Relaxed surfaces of MgHf3N4 (Cmmm)

Miller indices refer to the conventional cell with roughly a = 9.0 Å, b = 6.3 Å, c = 3.2 Å. A slab's termination, or an adsorbate's site, needn't be the most stable one. Unless it was free, the lattice is the bulk crystal's, which may come from another functional.

A (100) slab (9 Hf, 3 Mg and 12 N atoms), relaxed in r2SCAN with the first 8 atoms held:
24
Lattice="3.1758 0 0 0 6.3584 0 0 0 26.2265" pbc="T T F"
N 0 0 12.015
Hf 1.588 1.59 12
N 0 3.179 11.985
Hf 1.588 4.769 12
Mg 0 0 14.242
N 1.588 1.606 14.242
Hf 0 3.179 14.242
N 1.588 4.752 14.242
N 0 0 7.434
N 0 3.179 7.499
Hf 1.588 1.581 7.644
Hf 1.588 4.777 7.644
Hf 0 0 9.751
N 1.588 1.605 9.751
Mg 0 3.179 9.781
N 1.588 4.753 9.751
Hf 1.588 1.647 16.464
N 0 3.179 16.528
Hf 1.588 4.711 16.464
N 0 0 16.552
Hf 0 0 18.664
N 1.588 1.521 18.726
Mg 0 3.179 18.747
N 1.588 4.838 18.726

A (021) slab (15 Hf, 5 Mg and 20 N atoms), relaxed in r2SCAN:
40
Lattice="6.3486 0 0 0.0128 6.3486 0 0 0 24.0106" pbc="T T F"
N 1.564 1.56 7.48
N 4.79 1.571 7.494
Mg 3.161 3.155 7.544
N 1.581 4.787 7.494
N 4.795 4.785 7.515
Hf 0.012 0.012 7.605
Hf 3.169 0.007 7.624
Hf 0.014 3.169 7.624
N 3.152 0.033 9.731
N 0.039 3.152 9.731
N 6.36 6.347 9.693
Mg 1.589 1.586 9.783
Hf 4.738 1.626 9.79
N 3.176 3.17 9.757
Hf 1.636 4.735 9.79
Hf 4.758 4.748 9.778
Mg 0.007 0.007 12.005
Hf 3.181 0.007 12.005
N 1.595 1.591 11.996
N 4.806 1.559 12.005
Hf 0.013 3.181 12.005
Hf 3.188 3.181 12.005
N 1.569 4.803 12.005
N 4.781 4.771 12.015
Hf 1.618 1.614 14.233
Hf 4.739 1.627 14.22
Hf 1.637 4.736 14.22
Mg 4.786 4.776 14.227
N 0.016 0.016 14.317
N 3.199 3.192 14.254
N 6.336 3.211 14.279
N 3.223 6.329 14.279
Hf 0.002 0.002 16.406
Hf 3.194 0.007 16.386
Hf 0.013 3.194 16.386
N 1.581 1.577 16.496
N 4.794 1.576 16.516
Mg 3.214 3.208 16.466
N 1.585 4.791 16.516
N 4.812 4.802 16.531
